Relaxed structures from a DFT study of an O vacancy near the interface of amorphous Al2O3 on amorphous In3GaZn2O8

They can include metastable forms and reference structures, such as a clean host or a free molecule. Learned potentials proposed many of the starting structures, and made any amorphous part.

A reaction's end (Al52Ga10HIn30O157Zn20, charge +1), relaxed in HSE06:
270
Lattice="11 0 0 0 11 0 0 0 26.1985" pbc="T T T"
O 0.333 10.039 0.179
In 8.323 3.548 0.289
O 7.522 9.464 0.266
O 5.55 7.14 0.576
In 2.62 3.707 0.653
Zn 6.895 0.215 0.845
Zn 3.598 0.334 0.79
O 9.313 5.216 0.963
O 1.245 7.667 0.952
O 5.96 3.186 1.134
Ga 5.755 5.254 1.055
In 3.489 7.433 1.092
In 9.354 9.137 1.141
O 3.874 5.213 1.412
In 0.203 5.905 1.469
Zn 0.043 2.414 1.598
O 9.165 2.317 1.686
O 3.223 9.649 1.738
O 3.289 2.02 1.922
Zn 1.308 9.799 1.98
O 1.063 3.947 2.294
O 5.811 0.124 2.446
O 9.483 7.505 2.378
O 0.841 0.795 2.582
O 8.84 10.557 2.581
O 6.566 5.669 2.73
Zn 8.499 5.726 2.667
In 5.355 2.136 2.785
O 3.892 7.26 3.131
Zn 4.111 5.173 3.426
Ga 2.334 1.539 3.49
Zn 8.852 2.735 3.523
Ga 10.297 0.089 3.571
O 0.599 6.496 3.573
O 0.236 9.444 3.622
In 4.252 9.441 3.578
O 7.154 1.957 3.952
O 9.452 4.516 4.002
Ga 10.213 7.716 4.099
O 4.742 3.521 4.177
O 6.138 8.92 4.159
In 7.237 10.704 4.182
O 3.505 0.335 4.289
In 0.652 4.408 4.334
Zn 2.326 7.091 4.33
O 10.03 1.53 4.613
In 6.456 6.899 4.574
O 2.663 5.257 4.84
O 1.777 2.575 4.9
O 8.555 7.158 4.983
O 2.945 8.699 5.221
Zn 1.187 9.481 5.389
In 6.31 2.895 5.622
O 8.867 10.199 5.551
O 6.869 5.006 5.669
O 10.854 8.084 5.866
Zn 4.319 0.512 6.049
O 6.342 0.485 5.995
In 8.966 4.985 6.052
O 5.155 6.934 6.233
In 3.118 3.9 6.254
O 0.109 4.868 6.284
In 9.166 1.07 6.492
Zn 1.178 1.592 6.551
O 4.518 2.396 6.605
O 8.108 2.956 6.748
In 8.903 8.421 6.826
O 1.146 10.658 6.865
Zn 0.372 6.58 7.083
In 3.902 8.255 7.119
Zn 5.862 5.486 7.303
O 10.604 2.069 7.488
O 9.349 6.423 7.627
O 4.316 10.286 7.594
O 2.134 2.823 7.768
O 1.791 7.767 7.853
O 7.182 8.742 7.934
In 6.444 10.76 8.007
O 4.173 4.717 8.07
Ga 0.94 9.473 8.227
O 8.371 0.554 8.392
In 4.012 2.526 8.708
O 10.188 9.129 8.768
O 5.962 1.716 8.929
In 7.777 2.784 8.851
O 6.821 4.833 8.905
In 0.364 3.006 9.127
Zn 8.638 5.597 9.242
O 4.386 8.015 9.202
O 9.429 3.842 9.711
Zn 2.258 7.514 9.811
In 6.561 8.134 9.838
O 1.839 9.638 9.833
In 3.975 10.083 9.858
O 3.302 1.04 9.977
In 4.8 5.223 10.04
In 9.262 0.101 10.198
O 6.088 10.157 10.155
O 10.896 1.289 10.322
Ga 10.136 8.065 10.333
O 1.8 3.782 10.389
O 8.49 7.202 10.395
O 0.507 6.919 10.618
Zn 1.552 0.439 10.666
O 4.594 3.272 10.709
Zn 5.946 1.665 10.935
O 7.964 1.689 10.883
O 3.191 6.332 11.046
O 5.988 6.525 11.123
O 9.829 9.524 11.512
Ga 2.963 2.836 11.575
In 1.394 5.349 11.841
In 9.188 2.99 11.887
O 3.714 9.54 12.017
Zn 7.836 6.429 12.149
O 2.096 1.367 12.305
In 4.466 7.489 12.289
O 10.835 3.999 12.414
O 7.92 4.56 12.606
O 5.348 1.228 12.698
O 6.202 8.548 12.736
O 2.885 4.159 12.849
Zn 5.506 10.339 12.816
O 10.017 1.431 13.312
Ga 9.903 8.986 13.302
O 8.676 7.605 13.503
Ga 0.838 1.469 13.6
In 2.454 9.453 13.665
O 0.607 8.409 13.75
O 0.856 5.697 13.987
O 3.4 7.533 14.015
Al 10.939 4.237 14.136
Ga 5.895 2.053 14.217
O 5.67 3.895 14.266
Al 7.516 4.229 14.292
Zn 3.846 4.505 14.374
O 7.7 2.428 14.466
In 7.106 8.511 14.604
O 1.355 10.982 14.564
O 0.917 2.91 14.747
O 6.346 10.461 14.692
O 9.416 9.957 14.825
Al 0.728 7.101 14.947
O 9.425 4.517 14.996
In 9.137 1.103 15.218
O 7.267 5.706 15.373
O 3.038 9.381 15.741
O 5.242 1.581 15.941
O 4.04 5.77 15.926
Al 8.966 5.963 15.947
O 10.186 7.264 15.86
Al 3.622 7.631 15.859
O 5.609 7.681 15.968
O 1.901 6.869 16.215
Al 6.144 0.073 16.302
O 2.992 3.531 16.305
Al 9.75 8.972 16.294
Al 1.8 10.54 16.266
Al 5.761 5.856 16.411
Al 1.199 2.658 16.501
O 8.064 8.499 16.626
O 10.366 2.09 16.708
Al 2.372 5.196 16.715
O 7.819 0.429 16.802
O 2.013 1.155 16.903
O 0.269 9.73 16.943
Al 4.532 2.88 16.963
O 0.632 4.315 17.097
O 5.731 4.189 17.252
O 5.49 9.861 17.408
Al 9.773 3.591 17.46
O 8.889 5.167 17.528
Al 6.529 8.285 17.494
O 8.038 2.904 17.88
O 3.83 7.765 17.868
O 6.627 6.413 17.983
Al 7.27 4.482 18.129
O 2.567 10.277 18.232
Al 4.064 9.421 18.328
Al 7.905 1.244 18.358
O 4.183 2.034 18.455
O 2.53 5.322 18.467
Al 2.521 1.149 18.716
Al 0.814 9.632 18.674
O 1.41 2.583 18.861
Al 2.689 6.982 18.951
Al 1.095 4.388 19.102
O 6.457 0.623 19.187
O 1.311 8.019 19.182
O 10.177 3.521 19.267
O 6.808 8.559 19.251
O 10.142 9.107 19.299
O 9.315 0.908 19.386
O 0.029 5.765 19.529
O 0.759 0.216 19.586
Al 10.872 1.873 19.571
Al 7.21 6.834 19.698
O 7.502 4.769 19.898
Al 10.659 7.464 19.947
Al 5.044 1.554 19.953
Al 9.426 5.076 20.054
O 8.913 6.843 20.084
O 4.511 9.393 20.13
Al 6.362 10.018 20.274
Al 9.469 10.377 20.27
O 3.335 0.891 20.412
O 3.425 6.805 20.543
O 5.891 2.859 20.942
O 1.85 4.327 20.908
O 5.917 6.414 20.87
O 7.953 10.239 21.069
O 0.418 1.92 21.32
Al 6.108 4.666 21.304
Al 4.814 7.799 21.25
O 5.544 0.383 21.408
Al 0.93 0.207 21.455
Al 3.773 10.489 21.494
Al 2.951 5.513 21.636
O 2.05 9.85 21.594
O 0.16 7.466 21.66
O 9.761 4.745 21.787
O 10.391 10.425 21.753
O 6.153 8.8 21.939
Al 1.378 3.121 22.092
O 4.35 4.565 22.207
Al 6.44 1.719 22.25
Al 1.711 8.165 22.387
Al 0.157 5.818 22.623
O 3.637 8.323 22.557
Al 7.537 9.55 22.627
O 8.131 2.181 22.709
O 7.149 4.793 22.825
O 1.944 6.353 22.808
Al 8.714 3.901 22.926
O 2.74 2.39 23.015
O 0.691 4.101 23.33
O 3.945 10.913 23.321
Al 10.459 10.012 23.438
O 0.966 0.391 23.48
Al 4.124 3.379 23.507
O 8.968 8.919 23.454
O 7.028 0.023 23.605
O 5.566 2.35 23.677
Al 2.608 0.851 23.903
O 0.709 8.78 23.93
O 5.013 6.431 24.039
O 10.212 6.141 24.068
Al 8.334 1.218 24.23
Al 6.54 5.727 24.225
Al 4.204 7.92 24.155
Al 9.224 7.456 24.424
Al 5.38 10.795 24.351
O 9.772 0.275 24.585
O 9.322 3.578 24.565
O 7.553 7.09 24.809
O 5.442 9.087 24.758
Al 0.051 3.961 24.943
Al 0.462 0.649 25.348
O 4.013 3.367 25.285
O 2.954 8.174 25.35
O 2.29 0.632 25.585
O 7.44 1.778 25.641
Al 5.676 2.573 25.6
O 6.591 4.6 25.582
Al 1.25 8.582 25.607
O 5.166 0.741 25.834
O 0.346 2.36 25.817
Al 6.541 8.186 25.811
H 9.875 8.027 25.858
O 1.11 4.902 26.002

A reaction's end (Al52Ga10HIn30O157Zn20, charge +1), relaxed in HSE06:
270
Lattice="11 0 0 0 11 0 0 0 26.1985" pbc="T T T"
In 8.356 3.498 0.262
O 7.217 9.384 0.412
O 5.482 7.007 0.547
In 2.576 3.658 0.627
Zn 3.552 0.346 0.767
Zn 6.812 0.179 0.907
O 1.173 7.761 0.942
O 9.324 5.168 0.955
O 5.919 3.134 1.142
Ga 5.714 5.153 1.071
In 3.461 7.345 1.084
In 9.083 8.813 1.132
O 3.829 5.141 1.45
In 0.178 5.918 1.522
Zn 0.008 2.386 1.581
O 9.133 2.248 1.685
O 3.203 9.63 1.67
O 3.248 1.993 1.94
Zn 1.296 9.608 2.012
O 1.019 3.909 2.285
O 5.711 0.095 2.504
O 0.793 0.71 2.501
O 9.362 7.323 2.527
O 8.753 10.394 2.575
O 6.517 5.593 2.748
Zn 8.454 5.559 2.693
In 5.3 2.116 2.816
O 3.834 7.252 3.111
Zn 4.092 5.14 3.439
Ga 10.246 -0.001 3.456
Ga 2.259 1.462 3.466
Zn 8.836 2.646 3.538
In 4.244 9.423 3.531
O 0.597 6.47 3.584
O 0.202 9.372 3.627
O 7.12 1.904 3.947
O 9.437 4.423 4.03
O 6.115 8.852 4.14
O 4.712 3.493 4.226
Ga 10.172 7.644 4.171
In 7.22 10.632 4.204
O 3.408 0.262 4.298
In 0.638 4.362 4.335
Zn 2.317 7.062 4.367
O 9.995 1.393 4.572
In 6.464 6.849 4.601
O 2.643 5.221 4.842
O 1.738 2.522 4.876
O 8.532 7.088 5.103
O 2.944 8.667 5.233
Zn 1.178 9.451 5.381
In 6.308 2.823 5.642
O 8.8 10.117 5.626
O 6.859 4.938 5.688
O 10.855 8.044 5.896
Zn 4.274 0.45 6.038
O 6.294 0.427 5.986
In 8.956 4.941 6.084
In 3.138 3.84 6.216
O 5.149 6.887 6.247
O 0.094 4.839 6.28
In 9.188 0.991 6.493
Zn 1.183 1.55 6.547
O 4.505 2.328 6.611
O 8.114 2.885 6.747
In 8.893 8.369 6.896
O 1.13 10.621 6.865
Zn 0.373 6.535 7.108
In 3.901 8.217 7.127
Zn 5.859 5.437 7.314
O 10.603 2.035 7.473
O 4.3 10.25 7.607
O 2.128 2.801 7.748
O 9.37 6.372 7.68
O 1.793 7.729 7.867
O 7.158 8.709 7.98
In 6.434 10.73 8.004
O 4.175 4.673 8.076
Ga 0.936 9.432 8.225
O 8.365 0.519 8.403
In 4.006 2.508 8.705
In 7.783 2.745 8.848
O 10.185 9.091 8.773
O 5.959 1.69 8.921
O 6.824 4.794 8.921
In 0.367 2.98 9.111
O 4.374 7.995 9.224
Zn 8.629 5.566 9.281
O 9.434 3.807 9.717
Zn 2.267 7.493 9.821
O 1.828 9.621 9.835
In 6.549 8.13 9.883
In 3.96 10.072 9.851
O 3.287 1.032 9.98
In 4.809 5.198 10.046
In 9.255 0.085 10.21
O 6.069 10.158 10.178
O 10.888 1.276 10.321
Ga 10.137 8.04 10.344
O 1.798 3.753 10.387
O 8.489 7.185 10.418
O 0.514 6.904 10.636
Zn 1.538 0.419 10.666
O 4.598 3.249 10.71
Zn 5.947 1.642 10.925
O 7.963 1.673 10.894
O 3.197 6.305 11.059
O 5.985 6.504 11.143
O 9.83 9.51 11.514
Ga 2.968 2.805 11.567
In 1.403 5.324 11.839
In 9.197 2.987 11.88
O 3.714 9.537 12.014
Zn 7.84 6.424 12.167
O 2.092 1.343 12.306
In 4.46 7.486 12.291
O 10.833 4.011 12.426
O 7.93 4.555 12.608
O 5.342 1.232 12.696
O 6.205 8.549 12.725
Zn 5.511 10.343 12.792
O 2.882 4.123 12.85
O 10.021 1.44 13.312
Ga 9.913 8.989 13.305
O 8.684 7.607 13.516
Ga 0.841 1.481 13.602
O 0.618 8.416 13.745
In 2.458 9.477 13.661
O 0.886 5.694 14.008
O 3.399 7.557 14.017
Al 10.945 4.248 14.147
Ga 5.902 2.064 14.204
O 5.676 3.906 14.264
Al 7.523 4.237 14.294
Zn 3.848 4.502 14.367
O 7.706 2.438 14.472
In 7.114 8.532 14.593
O 1.348 10.993 14.568
O 6.366 10.483 14.678
O 0.914 2.914 14.757
O 9.43 9.973 14.821
Al 0.747 7.114 14.946
O 9.429 4.534 15.003
In 9.153 1.123 15.219
O 7.27 5.725 15.363
O 3.052 9.414 15.74
O 5.255 1.603 15.934
O 4.049 5.793 15.913
Al 8.97 5.995 15.934
O 10.204 7.285 15.857
Al 3.634 7.661 15.853
O 5.618 7.708 15.957
O 1.915 6.904 16.224
Al 6.165 0.101 16.287
O 3.001 3.554 16.3
Al 9.767 8.993 16.29
Al 1.807 10.565 16.263
Al 5.768 5.882 16.401
Al 1.203 2.682 16.514
O 8.079 8.516 16.617
O 10.37 2.117 16.727
Al 2.382 5.221 16.699
O 7.837 0.455 16.802
O 2.021 1.178 16.901
O 0.277 9.762 16.949
Al 4.547 2.906 16.951
O 0.635 4.351 17.086
O 5.74 4.218 17.251
O 5.508 9.894 17.393
Al 9.78 3.632 17.456
O 8.894 5.206 17.52
Al 6.54 8.318 17.48
O 8.049 2.94 17.881
O 3.847 7.807 17.852
O 6.634 6.449 17.972
Al 7.282 4.519 18.124
O 2.581 10.313 18.241
Al 4.081 9.464 18.312
Al 7.927 1.278 18.353
O 4.197 2.058 18.443
O 2.536 5.358 18.451
Al 2.53 1.185 18.714
Al 0.827 9.685 18.681
O 1.42 2.628 18.839
Al 2.685 7.025 18.91
Al 1.096 4.436 19.088
O 6.482 0.653 19.187
O 1.315 8.062 19.173
O 6.827 8.603 19.236
O 10.187 3.574 19.273
O 10.16 9.165 19.312
O 9.327 0.959 19.401
O 0.034 5.816 19.516
O 0.778 0.275 19.593
Al 10.886 1.926 19.57
Al 7.228 6.88 19.677
Al 5.063 1.589 19.938
O 7.524 4.813 19.893
Al 10.665 7.512 19.934
Al 9.44 5.132 20.065
O 8.924 6.896 20.076
O 4.538 9.444 20.114
Al 6.397 10.058 20.274
Al 9.5 10.434 20.288
O 3.356 0.938 20.415
O 3.429 6.864 20.5
O 5.927 6.461 20.832
O 5.904 2.909 20.911
O 1.843 4.385 20.883
O 7.989 10.253 21.089
Al 4.83 7.844 21.198
O 0.43 1.998 21.316
Al 6.111 4.722 21.276
O 5.577 0.429 21.407
Al 0.974 0.285 21.471
Al 3.798 10.529 21.48
Al 2.955 5.566 21.58
O 2.076 9.894 21.554
O 0.16 7.524 21.652
O 9.753 4.844 21.824
O 10.431 10.489 21.769
O 6.17 8.823 21.917
Al 1.371 3.215 22.099
O 4.37 4.64 22.144
Al 6.427 1.796 22.232
Al 1.743 8.22 22.315
O 3.66 8.346 22.521
Al 7.561 9.529 22.629
O 8.132 2.18 22.727
Al 0.157 5.926 22.663
O 7.147 4.799 22.8
O 1.97 6.417 22.772
Al 8.707 3.913 22.905
O 2.791 2.536 22.964
O 0.692 4.21 23.342
O 3.979 10.953 23.305
O 1.092 0.526 23.417
Al 10.468 10.004 23.424
Al 4.164 3.514 23.5
O 8.992 8.922 23.498
O 5.567 2.416 23.658
O 7.043 10.956 23.651
Al 2.734 1.014 23.857
O 0.777 8.84 23.865
O 5.054 6.373 24.017
Al 4.188 7.828 24.093
Al 8.314 1.157 24.216
Al 6.586 5.688 24.245
O 10.346 6.313 24.214
Al 5.386 10.737 24.363
O 9.851 0.338 24.526
O 9.307 3.764 24.547
Al 9.237 7.549 24.626
O 5.368 9.023 24.718
O 7.556 7.078 24.854
Al 0.017 4.184 24.957
Al 0.559 0.884 25.166
O 4.032 3.438 25.275
O 2.955 8 25.315
O 2.362 0.97 25.54
Al 1.305 8.494 25.508
O 7.448 1.767 25.614
Al 5.679 2.58 25.582
O 6.6 4.538 25.584
O 5.162 0.733 25.815
O 0.288 2.517 25.782
Al 6.412 8.11 25.805
O 1.149 5.017 26.041
O 0.624 10.203 26.122
H 10.688 9.913 26.182
